Relaxed structures from a DFT study of these cases:
- (tert-butylimido)tris(dimethylamido)tantalum adsorbed on bare Mo(110)
- the reaction Ta(NtBu)(NMe2)3 → Ta(NtBu)(NMe2)2* + NMe2* (Ta(NtBu)(NMe2)3 = (tert-butylimido)tris(dimethylamido)tantalum) on bare Mo(110)
- the reaction Ta(NtBu)(NMe2)3 → C10H26N4Ta* + H* (by C-H scission; Ta(NtBu)(NMe2)3 = (tert-butylimido)tris(dimethylamido)tantalum) on bare Mo(110)
- the reaction Ta(NtBu)(NMe2)3 → Ta(NMe2)3* + NtBu* (Ta(NtBu)(NMe2)3 = (tert-butylimido)tris(dimethylamido)tantalum) on bare Mo(110)

They can include metastable forms and reference structures, such as a clean host or a free molecule. Learned potentials proposed many of the starting structures, and made any amorphous part.

A slab (C10H27Mo64N4Ta), relaxed in r2SCAN+rVV10 with the first 32 atoms held:
106
Lattice="10.8912 0 0 -3.6304 10.2683 0 0 0 30" pbc="T T F"
Mo 0.908 1.284 6
Mo 3.63 1.284 6
Mo 6.353 1.284 6
Mo 9.076 1.284 6
Mo 0 3.851 6
Mo 2.723 3.851 6
Mo 5.446 3.851 6
Mo 8.168 3.851 6
Mo -0.908 6.418 6
Mo 1.815 6.418 6
Mo 4.538 6.418 6
Mo 7.261 6.418 6
Mo -1.815 8.985 6
Mo 0.908 8.985 6
Mo 3.63 8.985 6
Mo 6.353 8.985 6
Mo 0 0 8.223
Mo 2.723 0 8.223
Mo 5.446 0 8.223
Mo 8.168 0 8.223
Mo -0.908 2.567 8.223
Mo 1.815 2.567 8.223
Mo 4.538 2.567 8.223
Mo 7.261 2.567 8.223
Mo -1.815 5.134 8.223
Mo 0.908 5.134 8.223
Mo 3.63 5.134 8.223
Mo 6.353 5.134 8.223
Mo -2.723 7.701 8.223
Mo 0 7.701 8.223
Mo 2.723 7.701 8.223
Mo 5.446 7.701 8.223
Mo 0.9 1.307 10.427
Mo 3.612 1.254 10.413
Mo 6.345 1.283 10.441
Mo 2.729 3.845 10.448
Mo -0.001 3.859 10.447
Mo 5.45 3.855 10.446
Mo -0.906 6.41 10.444
Mo 4.525 6.424 10.417
Mo 7.257 6.437 10.449
Mo 0.917 8.97 10.447
Mo 9.062 1.304 10.479
Mo 8.169 3.85 10.454
Mo 1.837 6.406 10.467
Mo -1.822 8.988 10.468
Mo 3.636 8.978 10.465
Mo 6.356 8.985 10.484
Mo 6.329 5.175 12.548
Mo -0.896 10.263 12.543
Mo 8.09 0.089 12.593
Mo -0.891 2.548 12.58
Mo 4.508 2.513 12.577
Mo 1.778 2.554 12.561
Mo 0.891 5.147 12.574
Mo 9.072 5.13 12.585
Mo -2.665 7.665 12.628
Mo -0.004 7.717 12.589
Mo 2.748 7.73 12.59
Mo 1.842 10.244 12.603
Mo -0.006 0.015 12.655
Mo 3.632 5.163 12.732
Mo 5.462 7.744 12.677
Mo 7.26 2.627 12.817
N 6.927 8.653 13.94
Ta 5.131 3.598 14.765
N 3.508 5.038 14.932
H 8.033 5.014 14.932
N 7.214 3.064 15.017
H 2.069 3.482 15.1
H 1.403 5.137 15.207
H 4.73 6.687 15.31
H 0.601 0.524 15.394
C 7.025 8.776 15.422
H -1.818 9.494 15.393
H 6.857 1.03 15.525
H 9.167 3.746 15.476
C 8.125 4.096 15.524
C 2.259 4.489 15.476
H 2.996 7.016 15.497
H 5.432 10.192 15.459
H 3.582 0.879 15.581
C 3.791 6.27 15.664
H 6.717 6.649 15.744
H -2.479 7.139 15.684
H 4.883 8.56 15.79
C -2.789 9.8 15.794
H 8.496 1.637 15.863
C 7.432 1.887 15.877
C 7.417 7.434 16.033
C 5.69 9.266 15.97
N 4.5 2.573 16.363
C 3.77 1.345 16.549
H 2.301 4.44 16.574
H 7.898 4.35 16.572
H 3.861 6.087 16.748
H 7.15 2.106 16.915
H -2.706 9.879 16.882
H 2.804 1.523 17.047
H 5.752 9.465 17.044
H 7.439 7.507 17.124
H 4.335 0.636 17.174
H 5.36 4.161 17.453
C 4.782 3.24 17.618
H 3.861 3.522 18.151
H 5.372 2.603 18.294
